Relaxed structures from a DFT study of an adlayer of CH2CHCHCH2 on Ru(10-15)

They can include metastable forms and reference structures, such as a clean host or a free molecule. Learned potentials proposed many of the starting structures, and made any amorphous part.

A slab (C12H18Ru80), relaxed in rev-vdW-DF2 with the first 40 atoms held:
110
Lattice="12.5651 0 0 -1.1695 10.7792 0 0 0 25" pbc="T T F"
Ru 6.883 0.747 6
Ru 6.591 3.442 6
Ru 6.299 6.136 6
Ru 6.006 8.831 6
Ru 0.308 0.034 6.134
Ru 0.016 2.728 6.134
Ru -0.276 5.423 6.134
Ru -0.569 8.118 6.134
Ru 4.544 1.856 6.803
Ru 4.252 4.551 6.803
Ru 3.96 7.246 6.803
Ru 3.667 9.941 6.803
Ru 10.535 1.143 6.937
Ru 10.242 3.838 6.937
Ru 9.95 6.533 6.937
Ru 9.657 9.227 6.937
Ru 2.498 0.271 7.607
Ru 2.205 2.966 7.607
Ru 1.913 5.661 7.607
Ru 1.621 8.355 7.607
Ru 8.196 2.252 7.741
Ru 7.903 4.947 7.741
Ru 7.611 7.642 7.741
Ru 7.318 10.337 7.741
Ru 0.159 1.381 8.411
Ru -0.134 4.075 8.411
Ru -0.426 6.77 8.411
Ru -0.718 9.465 8.411
Ru 6.149 0.667 8.544
Ru 5.857 3.362 8.544
Ru 5.564 6.057 8.544
Ru 5.272 8.752 8.544
Ru 10.385 2.49 9.214
Ru 10.092 5.185 9.214
Ru 9.8 7.88 9.214
Ru 9.508 10.574 9.214
Ru 3.81 1.777 9.348
Ru 3.518 4.471 9.348
Ru 3.225 7.166 9.348
Ru 2.933 9.861 9.348
Ru 8.348 0.902 10.009
Ru 8.048 3.604 10.014
Ru 7.764 6.298 10.015
Ru 7.469 8.996 10.02
Ru 1.768 0.187 10.122
Ru 1.469 2.888 10.126
Ru 1.179 5.581 10.133
Ru 0.884 8.267 10.125
Ru 6 2.015 10.784
Ru 5.702 4.72 10.773
Ru 5.415 7.409 10.771
Ru 5.118 10.103 10.776
Ru 11.976 1.29 10.934
Ru 11.69 3.997 10.927
Ru 11.384 6.678 10.943
Ru 11.096 9.393 10.925
Ru 3.944 0.422 11.636
Ru 3.631 3.1 11.618
Ru 3.338 5.809 11.63
Ru 3.067 8.49 11.613
Ru 9.614 2.416 11.72
Ru 9.334 5.107 11.723
Ru 8.745 10.495 11.746
Ru 9.029 7.796 11.767
Ru 1.604 1.536 12.319
Ru 1.281 4.221 12.333
Ru 6.985 6.225 12.45
Ru 0.977 6.892 12.36
Ru 0.723 9.619 12.412
Ru 7.576 0.858 12.463
Ru 7.268 3.509 12.454
Ru 6.649 8.949 12.473
Ru 12.122 0.004 13.108
Ru 11.908 2.628 13.123
Ru 11.59 5.322 13.139
Ru 11.216 8.053 13.072
Ru 5.327 1.931 13.262
Ru 4.999 4.626 13.282
Ru 4.733 7.34 13.271
Ru 4.368 10.028 13.288
C 0.689 8.419 14.322
H 1.31 7.504 14.486
C 1.413 9.673 14.484
C 2.846 9.679 14.834
H -0.267 8.344 14.911
H 0.844 10.509 14.912
C 11.892 1.432 15.046
H 9.942 2.469 14.99
C 11.029 2.598 15.043
C 4.71 0.129 15.107
H 4.08 1.037 15.096
H 9.691 5.025 15.054
C 10.781 5.131 15.109
H 11.369 0.465 15.222
C 5.086 3.549 15.226
C 11.564 3.927 15.2
C 5.688 4.855 15.286
C 4.901 6.062 15.313
C 5.495 7.372 15.291
H 6.773 4.945 15.405
H 6.589 7.418 15.357
H 3.172 8.777 15.366
H 5.758 2.719 15.496
H 0.281 1.508 15.578
H 4.06 3.428 15.592
H 0.012 4.008 15.605
H 3.852 5.968 15.619
H 11.112 5.989 15.707
H 5.485 0.141 15.881
H 5.003 8.163 15.865

A slab (C12H18Ru80), relaxed in rev-vdW-DF2 with the first 40 atoms held:
110
Lattice="12.5651 0 0 -1.1695 10.7792 0 0 0 25" pbc="T T F"
Ru 6.883 0.747 6
Ru 6.591 3.442 6
Ru 6.299 6.136 6
Ru 6.006 8.831 6
Ru 0.308 0.034 6.134
Ru 0.016 2.728 6.134
Ru -0.276 5.423 6.134
Ru -0.569 8.118 6.134
Ru 4.544 1.856 6.803
Ru 4.252 4.551 6.803
Ru 3.96 7.246 6.803
Ru 3.667 9.941 6.803
Ru 10.535 1.143 6.937
Ru 10.242 3.838 6.937
Ru 9.95 6.533 6.937
Ru 9.657 9.227 6.937
Ru 2.498 0.271 7.607
Ru 2.205 2.966 7.607
Ru 1.913 5.661 7.607
Ru 1.621 8.355 7.607
Ru 8.196 2.252 7.741
Ru 7.903 4.947 7.741
Ru 7.611 7.642 7.741
Ru 7.318 10.337 7.741
Ru 0.159 1.381 8.411
Ru -0.134 4.075 8.411
Ru -0.426 6.77 8.411
Ru -0.718 9.465 8.411
Ru 6.149 0.667 8.544
Ru 5.857 3.362 8.544
Ru 5.564 6.057 8.544
Ru 5.272 8.752 8.544
Ru 10.385 2.49 9.214
Ru 10.092 5.185 9.214
Ru 9.8 7.88 9.214
Ru 9.508 10.574 9.214
Ru 3.81 1.777 9.348
Ru 3.518 4.471 9.348
Ru 3.225 7.166 9.348
Ru 2.933 9.861 9.348
Ru 8.332 0.896 10.012
Ru 8.047 3.596 10.014
Ru 7.767 6.307 10.014
Ru 7.479 8.991 10.021
Ru 1.757 0.19 10.117
Ru 1.47 2.884 10.118
Ru 1.183 5.583 10.118
Ru 0.887 8.276 10.122
Ru 6.003 2.023 10.776
Ru 5.702 4.703 10.785
Ru 5.426 7.406 10.786
Ru 5.114 10.115 10.783
Ru 11.973 1.299 10.916
Ru 11.685 4.008 10.946
Ru 11.384 6.675 10.96
Ru 11.092 9.373 10.959
Ru 3.91 0.418 11.614
Ru 3.629 3.122 11.622
Ru 3.052 8.509 11.644
Ru 9.606 2.396 11.711
Ru 9.347 5.064 11.684
Ru 3.349 5.805 11.659
Ru 8.762 10.522 11.717
Ru 9.008 7.777 11.841
Ru 1.577 1.514 12.323
Ru 1.306 4.238 12.321
Ru 0.992 6.915 12.333
Ru 0.728 9.627 12.33
Ru 7.56 0.841 12.46
Ru 7.257 3.507 12.464
Ru 7.005 6.163 12.46
Ru 6.647 8.951 12.563
Ru 11.887 2.654 13.147
Ru 11.623 5.348 13.149
Ru 11.339 7.99 13.112
Ru 11.049 10.724 13.138
Ru 4.697 7.337 13.224
Ru 4.347 10.046 13.239
Ru 5.252 1.937 13.278
Ru 4.955 4.646 13.292
C 8.598 7.329 13.968
H 7.952 6.393 14.173
C 7.874 8.534 14.367
C 9.994 7.09 14.466
H 10.134 5.983 14.597
C 6.473 8.53 14.699
H 8.474 9.399 14.664
H 6.037 7.54 14.988
C 11.55 1.237 15.138
H 10.454 1.25 15.15
C 11.484 3.738 15.08
C 5.044 0.804 15.162
C 12.215 2.506 15.248
C 4.834 3.299 15.299
H 10.41 3.719 15.3
H 6.117 9.348 15.331
C 11.038 10.743 15.282
H 3.975 0.684 15.368
C 5.641 2.106 15.364
H 3.751 3.167 15.411
C 5.353 4.638 15.411
H 12.005 4.64 15.447
H 10.221 7.574 15.436
H 0.704 2.526 15.545
H 4.474 10.72 15.505
H 6.696 2.195 15.64
H 6.413 4.742 15.669
H 10.435 9.92 15.678
H -0.5 10.748 15.665
H 4.704 5.376 15.893

A slab (C12H18Ru80), relaxed in rev-vdW-DF2 with the first 40 atoms held:
110
Lattice="12.5651 0 0 -1.1695 10.7792 0 0 0 25" pbc="T T F"
Ru 6.883 0.747 6
Ru 6.591 3.442 6
Ru 6.299 6.136 6
Ru 6.006 8.831 6
Ru 0.308 0.034 6.134
Ru 0.016 2.728 6.134
Ru -0.276 5.423 6.134
Ru -0.569 8.118 6.134
Ru 4.544 1.856 6.803
Ru 4.252 4.551 6.803
Ru 3.96 7.246 6.803
Ru 3.667 9.941 6.803
Ru 10.535 1.143 6.937
Ru 10.242 3.838 6.937
Ru 9.95 6.533 6.937
Ru 9.657 9.227 6.937
Ru 2.498 0.271 7.607
Ru 2.205 2.966 7.607
Ru 1.913 5.661 7.607
Ru 1.621 8.355 7.607
Ru 8.196 2.252 7.741
Ru 7.903 4.947 7.741
Ru 7.611 7.642 7.741
Ru 7.318 10.337 7.741
Ru 0.159 1.381 8.411
Ru -0.134 4.075 8.411
Ru -0.426 6.77 8.411
Ru -0.718 9.465 8.411
Ru 6.149 0.667 8.544
Ru 5.857 3.362 8.544
Ru 5.564 6.057 8.544
Ru 5.272 8.752 8.544
Ru 10.385 2.49 9.214
Ru 10.092 5.185 9.214
Ru 9.8 7.88 9.214
Ru 9.508 10.574 9.214
Ru 3.81 1.777 9.348
Ru 3.518 4.471 9.348
Ru 3.225 7.166 9.348
Ru 2.933 9.861 9.348
Ru 8.346 0.909 10.019
Ru 8.052 3.607 10.018
Ru 7.763 6.295 10.011
Ru 7.466 8.989 10.013
Ru 1.759 0.196 10.121
Ru 1.465 2.885 10.118
Ru 1.181 5.583 10.128
Ru 0.89 8.275 10.13
Ru 6.001 2.023 10.771
Ru 5.703 4.711 10.777
Ru 5.41 7.41 10.782
Ru 5.119 10.111 10.773
Ru 11.98 1.306 10.922
Ru 11.686 3.99 10.943
Ru 11.381 6.702 10.925
Ru 11.098 9.379 10.943
Ru 3.924 0.411 11.63
Ru 3.633 3.109 11.638
Ru 3.367 5.821 11.617
Ru 3.05 8.494 11.619
Ru 9.63 2.412 11.722
Ru 9.032 7.801 11.742
Ru 8.744 10.501 11.716
Ru 9.323 5.104 11.767
Ru 1.571 1.519 12.327
Ru 0.974 6.952 12.345
Ru 0.739 9.615 12.323
Ru 1.297 4.233 12.426
Ru 7.562 0.832 12.452
Ru 7.237 3.555 12.468
Ru 6.987 6.241 12.465
Ru 6.683 8.901 12.453
Ru 11.855 2.616 13.135
Ru 11.505 5.372 13.075
Ru 11.284 8.081 13.113
Ru 11.031 10.713 13.129
Ru 5.302 1.97 13.268
Ru 4.947 4.647 13.29
Ru 4.739 7.34 13.256
Ru 4.429 10.024 13.296
C 1.056 5.399 14.311
C 1.985 4.299 14.538
H 1.473 6.422 14.46
C 3.401 4.45 14.876
H 0.095 5.307 14.889
H 9.933 2.303 15.023
H 1.541 3.392 14.964
C 4.097 5.709 15.014
H 3.458 6.614 14.966
C 10.995 9.515 15.045
H 9.041 10.539 14.969
C 10.126 10.674 15.035
C 11.02 2.423 15.096
C 11.816 1.23 15.203
H 10.478 8.543 15.207
C 5.477 0.807 15.32
C 6.067 2.114 15.293
C 4.515 9.073 15.29
C 5.102 10.381 15.298
H 7.16 2.168 15.356
H 6.186 10.484 15.411
H 3.764 3.623 15.494
H 4.429 0.71 15.627
H 0.254 1.317 15.635
H 5.187 8.249 15.563
H 3.486 8.954 15.649
H -0.619 9.592 15.58
H 11.326 3.286 15.699
H 5.571 2.916 15.845
H 4.85 5.77 15.808

A slab (C12H18Ru80), relaxed in rev-vdW-DF2 with the first 40 atoms held:
110
Lattice="12.5651 0 0 -1.1695 10.7792 0 0 0 25" pbc="T T F"
Ru 6.883 0.747 6
Ru 6.591 3.442 6
Ru 6.299 6.136 6
Ru 6.006 8.831 6
Ru 0.308 0.034 6.134
Ru 0.016 2.728 6.134
Ru -0.276 5.423 6.134
Ru -0.569 8.118 6.134
Ru 4.544 1.856 6.803
Ru 4.252 4.551 6.803
Ru 3.96 7.246 6.803
Ru 3.667 9.941 6.803
Ru 10.535 1.143 6.937
Ru 10.242 3.838 6.937
Ru 9.95 6.533 6.937
Ru 9.657 9.227 6.937
Ru 2.498 0.271 7.607
Ru 2.205 2.966 7.607
Ru 1.913 5.661 7.607
Ru 1.621 8.355 7.607
Ru 8.196 2.252 7.741
Ru 7.903 4.947 7.741
Ru 7.611 7.642 7.741
Ru 7.318 10.337 7.741
Ru 0.159 1.381 8.411
Ru -0.134 4.075 8.411
Ru -0.426 6.77 8.411
Ru -0.718 9.465 8.411
Ru 6.149 0.667 8.544
Ru 5.857 3.362 8.544
Ru 5.564 6.057 8.544
Ru 5.272 8.752 8.544
Ru 10.385 2.49 9.214
Ru 10.092 5.185 9.214
Ru 9.8 7.88 9.214
Ru 9.508 10.574 9.214
Ru 3.81 1.777 9.348
Ru 3.518 4.471 9.348
Ru 3.225 7.166 9.348
Ru 2.933 9.861 9.348
Ru 8.35 0.905 10.021
Ru 8.05 3.602 10.009
Ru 7.756 6.294 10.004
Ru 7.467 8.991 10.015
Ru 1.766 0.191 10.124
Ru 1.48 2.891 10.121
Ru 1.189 5.582 10.128
Ru 0.882 8.278 10.114
Ru 6.005 2.02 10.765
Ru 5.715 4.709 10.782
Ru 5.419 7.409 10.788
Ru 5.125 10.103 10.773
Ru 11.974 1.295 10.941
Ru 11.385 6.691 10.945
Ru 11.678 3.989 10.955
Ru 11.1 9.379 10.962
Ru 3.937 0.43 11.616
Ru 3.047 8.503 11.607
Ru 9.618 2.403 11.722
Ru 3.656 3.108 11.651
Ru 9.336 5.085 11.697
Ru 3.356 5.825 11.658
Ru 9.034 7.808 11.719
Ru 8.745 10.496 11.725
Ru 1.623 1.525 12.304
Ru 1.279 4.261 12.326
Ru 1.011 6.916 12.316
Ru 0.743 9.629 12.318
Ru 7.553 0.831 12.463
Ru 7.252 3.523 12.47
Ru 6.953 6.221 12.468
Ru 6.697 8.909 12.461
Ru 11.946 2.666 13.141
Ru 11.594 5.361 13.102
Ru 5.038 4.651 13.216
Ru 11.332 8.046 13.174
Ru 11.07 10.767 13.16
Ru 5.283 1.949 13.294
Ru 4.741 7.308 13.259
Ru 4.388 10.008 13.278
H 8.935 7.037 14.601
H 9.545 4.71 14.768
C 10.377 5.42 14.846
C 9.985 6.809 14.812
C 0.305 3.216 15.083
C 4.317 8.77 15.121
C 0.332 0.242 15.21
C 11.7 1.013 15.23
H 1.283 2.739 15.185
C -0.343 7.794 15.202
C 5.171 0.472 15.315
H 1.289 0.761 15.316
C 11.678 2.453 15.261
H 0.142 6.818 15.29
C 10.8 7.887 15.258
C 4.86 10.096 15.347
H 4.096 0.291 15.431
C 5.625 1.837 15.417
H 0.317 4.265 15.379
H 4.988 7.931 15.418
H 3.268 8.592 15.387
H 10.752 0.514 15.458
H 10.748 2.935 15.573
H 11.094 5.167 15.641
H 0.275 8.615 15.566
H 10.294 8.798 15.582
H 5.919 10.225 15.587
H 6.676 1.996 15.681
H -0.858 10.069 15.728
H 4.942 2.547 15.896

A slab (C16H24Ru80), relaxed in rev-vdW-DF2 with the first 40 atoms held:
120
Lattice="12.5651 0 0 -1.1695 10.7792 0 0 0 25" pbc="T T F"
Ru 6.883 0.747 6
Ru 6.591 3.442 6
Ru 6.299 6.136 6
Ru 6.006 8.831 6
Ru 0.308 0.034 6.134
Ru 0.016 2.728 6.134
Ru -0.276 5.423 6.134
Ru -0.569 8.118 6.134
Ru 4.544 1.856 6.803
Ru 4.252 4.551 6.803
Ru 3.96 7.246 6.803
Ru 3.667 9.941 6.803
Ru 10.535 1.143 6.937
Ru 10.242 3.838 6.937
Ru 9.95 6.533 6.937
Ru 9.657 9.227 6.937
Ru 2.498 0.271 7.607
Ru 2.205 2.966 7.607
Ru 1.913 5.661 7.607
Ru 1.621 8.355 7.607
Ru 8.196 2.252 7.741
Ru 7.903 4.947 7.741
Ru 7.611 7.642 7.741
Ru 7.318 10.337 7.741
Ru 0.159 1.381 8.411
Ru -0.134 4.075 8.411
Ru -0.426 6.77 8.411
Ru -0.718 9.465 8.411
Ru 6.149 0.667 8.544
Ru 5.857 3.362 8.544
Ru 5.564 6.057 8.544
Ru 5.272 8.752 8.544
Ru 10.385 2.49 9.214
Ru 10.092 5.185 9.214
Ru 9.8 7.88 9.214
Ru 9.508 10.574 9.214
Ru 3.81 1.777 9.348
Ru 3.518 4.471 9.348
Ru 3.225 7.166 9.348
Ru 2.933 9.861 9.348
Ru 8.34 0.903 10.008
Ru 8.045 3.604 10.015
Ru 7.758 6.295 10.006
Ru 7.459 8.997 10.006
Ru 1.762 0.189 10.133
Ru 1.463 2.881 10.123
Ru 1.187 5.578 10.122
Ru 0.878 8.274 10.12
Ru 6.003 2.018 10.778
Ru 5.717 4.704 10.794
Ru 5.421 7.41 10.776
Ru 5.132 10.101 10.791
Ru 11.974 1.313 10.919
Ru 11.687 3.988 10.928
Ru 11.402 6.677 10.923
Ru 11.093 9.39 10.932
Ru 3.902 0.418 11.624
Ru 3.62 3.115 11.628
Ru 3.32 5.812 11.619
Ru 3.054 8.516 11.62
Ru 9.641 2.407 11.691
Ru 9.337 5.103 11.708
Ru 9.05 7.795 11.706
Ru 8.766 10.498 11.709
Ru 1.563 1.533 12.334
Ru 1.294 4.232 12.324
Ru 1.027 6.893 12.318
Ru 0.696 9.634 12.397
Ru 7.591 0.823 12.462
Ru 7.302 3.539 12.534
Ru 6.998 6.203 12.463
Ru 6.72 8.919 12.522
Ru 11.585 5.335 13.086
Ru 11.214 7.997 13.132
Ru 10.938 10.725 13.129
Ru 11.914 2.687 13.217
Ru 4.928 4.61 13.236
Ru 4.389 10.007 13.244
Ru 5.217 1.944 13.256
Ru 4.644 7.336 13.261
H 1.319 7.3 14.393
H 8.055 1.318 14.468
H 7.372 6.562 14.469
H 8.517 8.67 14.534
H 2.422 9.429 14.532
C 1.323 9.475 14.496
C 7.384 2.208 14.622
C 8.011 3.495 14.609
H 9.101 3.534 14.574
C 6.733 7.479 14.631
C 0.666 8.2 14.553
C 7.428 8.731 14.595
C 11.218 6.75 14.936
H 11.896 5.856 14.964
C 4.735 6.01 15.042
C 5.445 0.647 15.052
C 11.276 1.278 15.079
H 10.225 1.58 15.061
C -0.618 7.971 15.147
H 0.901 10.296 15.086
H 4.975 10.537 15.146
C 6.086 1.945 15.197
H 7.551 4.272 15.231
H 5.386 5.08 15.152
C 5.441 7.268 15.231
H 7.045 9.534 15.237
C 10.437 10.666 15.186
C 12.272 2.267 15.321
C 11.96 3.646 15.296
H 9.632 9.972 15.437
H 10.306 6.594 15.521
H 4.537 0.494 15.646
H 0.724 1.935 15.552
H 10.957 3.957 15.602
H 0.202 4.311 15.606
H 3.798 5.888 15.595
H 11.363 10.486 15.746
H 11.549 8.712 15.835
H 5.664 2.682 15.886
H 5.051 8.022 15.92

A slab (C16H24Ru80), relaxed in rev-vdW-DF2 with the first 40 atoms held:
120
Lattice="12.5651 0 0 -1.1695 10.7792 0 0 0 25" pbc="T T F"
Ru 6.883 0.747 6
Ru 6.591 3.442 6
Ru 6.299 6.136 6
Ru 6.006 8.831 6
Ru 0.308 0.034 6.134
Ru 0.016 2.728 6.134
Ru -0.276 5.423 6.134
Ru -0.569 8.118 6.134
Ru 4.544 1.856 6.803
Ru 4.252 4.551 6.803
Ru 3.96 7.246 6.803
Ru 3.667 9.941 6.803
Ru 10.535 1.143 6.937
Ru 10.242 3.838 6.937
Ru 9.95 6.533 6.937
Ru 9.657 9.227 6.937
Ru 2.498 0.271 7.607
Ru 2.205 2.966 7.607
Ru 1.913 5.661 7.607
Ru 1.621 8.355 7.607
Ru 8.196 2.252 7.741
Ru 7.903 4.947 7.741
Ru 7.611 7.642 7.741
Ru 7.318 10.337 7.741
Ru 0.159 1.381 8.411
Ru -0.134 4.075 8.411
Ru -0.426 6.77 8.411
Ru -0.718 9.465 8.411
Ru 6.149 0.667 8.544
Ru 5.857 3.362 8.544
Ru 5.564 6.057 8.544
Ru 5.272 8.752 8.544
Ru 10.385 2.49 9.214
Ru 10.092 5.185 9.214
Ru 9.8 7.88 9.214
Ru 9.508 10.574 9.214
Ru 3.81 1.777 9.348
Ru 3.518 4.471 9.348
Ru 3.225 7.166 9.348
Ru 2.933 9.861 9.348
Ru 8.338 0.9 10.007
Ru 8.05 3.6 10.018
Ru 7.75 6.299 10.011
Ru 7.473 8.98 10.009
Ru 1.768 0.193 10.129
Ru 1.469 2.882 10.121
Ru 1.174 5.579 10.123
Ru 0.89 8.271 10.121
Ru 6 2.027 10.776
Ru 5.697 4.702 10.773
Ru 5.404 7.412 10.777
Ru 5.104 10.105 10.778
Ru 11.966 1.319 10.913
Ru 11.089 9.401 10.944
Ru 11.681 4.024 10.957
Ru 11.383 6.691 10.96
Ru 3.926 0.407 11.618
Ru 3.622 3.103 11.628
Ru 3.341 5.799 11.63
Ru 3.075 8.513 11.611
Ru 9.611 2.396 11.71
Ru 9.33 5.074 11.711
Ru 8.76 10.523 11.695
Ru 9.018 7.803 11.836
Ru 1.576 1.519 12.322
Ru 1.339 4.211 12.306
Ru 0.709 9.632 12.322
Ru 7.544 0.831 12.447
Ru 0.995 6.92 12.431
Ru 7.249 3.498 12.455
Ru 6.901 6.206 12.495
Ru 6.698 8.963 12.491
Ru 11.496 5.304 13.148
Ru 11.315 8.071 13.123
Ru 11.047 10.755 13.136
Ru 11.924 2.669 13.161
Ru 5.278 1.92 13.292
Ru 4.979 4.629 13.28
Ru 4.63 7.336 13.292
Ru 4.411 10.016 13.262
C 8.666 6.621 13.86
C 8.94 8.034 14.001
H 7.589 6.368 14.238
C 9.674 5.622 14.292
C 0.812 8.055 14.347
C 7.837 8.977 14.332
H 9.21 4.644 14.497
C 1.716 6.932 14.541
H 9.925 8.256 14.536
H 1.246 9.065 14.493
H 8.2 9.982 14.585
C 3.133 7.069 14.88
H -0.137 7.965 14.941
H 1.265 6.028 14.963
C 3.82 8.332 15.05
H 3.175 9.229 15.037
C 11.736 3.689 15.139
H 7.175 8.6 15.133
C 5.375 0.832 15.242
C 11.782 1.208 15.183
C -0.079 2.462 15.21
H 10.208 5.978 15.201
H 10.697 1.251 15.331
C 5.93 2.157 15.309
C 5.099 3.332 15.317
C 5.663 4.656 15.325
C 11.249 10.702 15.27
H 7.009 2.287 15.444
H 0.999 2.463 15.402
H -0.296 4.602 15.446
H 6.072 0.027 15.517
H 10.704 3.647 15.502
H 6.752 4.703 15.45
H 3.49 6.233 15.486
H 4.355 0.682 15.614
H 4.045 3.205 15.592
H -0.26 10.682 15.566
H 10.656 9.901 15.727
H 4.581 8.379 15.838
H 5.143 5.426 15.903

A slab (C16H24Ru80), relaxed in rev-vdW-DF2 with the first 40 atoms held:
120
Lattice="12.5651 0 0 -1.1695 10.7792 0 0 0 25" pbc="T T F"
Ru 6.883 0.747 6
Ru 6.591 3.442 6
Ru 6.299 6.136 6
Ru 6.006 8.831 6
Ru 0.308 0.034 6.134
Ru 0.016 2.728 6.134
Ru -0.276 5.423 6.134
Ru -0.569 8.118 6.134
Ru 4.544 1.856 6.803
Ru 4.252 4.551 6.803
Ru 3.96 7.246 6.803
Ru 3.667 9.941 6.803
Ru 10.535 1.143 6.937
Ru 10.242 3.838 6.937
Ru 9.95 6.533 6.937
Ru 9.657 9.227 6.937
Ru 2.498 0.271 7.607
Ru 2.205 2.966 7.607
Ru 1.913 5.661 7.607
Ru 1.621 8.355 7.607
Ru 8.196 2.252 7.741
Ru 7.903 4.947 7.741
Ru 7.611 7.642 7.741
Ru 7.318 10.337 7.741
Ru 0.159 1.381 8.411
Ru -0.134 4.075 8.411
Ru -0.426 6.77 8.411
Ru -0.718 9.465 8.411
Ru 6.149 0.667 8.544
Ru 5.857 3.362 8.544
Ru 5.564 6.057 8.544
Ru 5.272 8.752 8.544
Ru 10.385 2.49 9.214
Ru 10.092 5.185 9.214
Ru 9.8 7.88 9.214
Ru 9.508 10.574 9.214
Ru 3.81 1.777 9.348
Ru 3.518 4.471 9.348
Ru 3.225 7.166 9.348
Ru 2.933 9.861 9.348
Ru 8.332 0.898 10.009
Ru 8.046 3.598 10.016
Ru 7.764 6.307 10.016
Ru 7.475 8.99 10.015
Ru 1.761 0.19 10.133
Ru 1.469 2.887 10.128
Ru 1.179 5.576 10.114
Ru 0.889 8.279 10.12
Ru 5.997 2.027 10.776
Ru 5.702 4.71 10.788
Ru 5.412 7.412 10.783
Ru 5.112 10.113 10.785
Ru 11.966 1.303 10.915
Ru 11.683 4.009 10.939
Ru 11.387 6.674 10.949
Ru 11.084 9.377 10.95
Ru 3.914 0.416 11.62
Ru 3.621 3.108 11.635
Ru 3.338 5.806 11.646
Ru 3.075 8.511 11.6
Ru 9.607 2.398 11.709
Ru 9.343 5.067 11.684
Ru 8.753 10.528 11.714
Ru 8.999 7.777 11.827
Ru 1.576 1.517 12.327
Ru 1.296 4.226 12.317
Ru 0.705 9.639 12.339
Ru 1.017 6.921 12.407
Ru 7.545 0.837 12.456
Ru 7.255 3.512 12.459
Ru 6.968 6.205 12.463
Ru 6.664 8.967 12.587
Ru 11.884 2.653 13.148
Ru 11.552 5.301 13.147
Ru 11.296 7.982 13.107
Ru 11.009 10.732 13.136
Ru 5.277 1.94 13.299
Ru 4.978 4.665 13.281
Ru 4.606 7.342 13.304
Ru 4.37 10.059 13.251
C 8.684 7.336 13.935
H 7.912 6.508 14.173
C 0.786 8.098 14.298
C 8.13 8.639 14.298
H 1.214 9.118 14.434
H 8.843 9.463 14.396
H 10.076 5.825 14.482
C 1.683 6.983 14.541
C 10.028 6.957 14.461
C 6.817 8.786 14.793
C 3.089 7.157 14.886
H -0.173 8.033 14.875
H 3.016 9.319 14.926
H 1.226 6.086 14.976
C 3.71 8.46 14.992
C 11.487 3.711 15.089
C 11.643 1.214 15.163
C 12.27 2.506 15.235
H 6.324 7.887 15.181
C 5.241 0.999 15.299
H 10.551 1.188 15.253
C 5.851 2.294 15.333
C 5.074 3.51 15.318
H 10.423 3.651 15.346
C 5.692 4.805 15.319
H 6.553 9.711 15.312
C 11.189 10.748 15.273
H 6.784 4.82 15.419
H 6.931 2.38 15.493
H 0.765 2.562 15.503
H 11.977 4.63 15.457
H 10.235 7.301 15.494
H 0.844 0.025 15.587
H 5.874 0.162 15.613
H 4.193 0.9 15.604
H 4.014 3.427 15.59
H 3.462 6.373 15.553
H 10.648 9.91 15.725
H 4.43 8.584 15.807
H 5.201 5.608 15.874
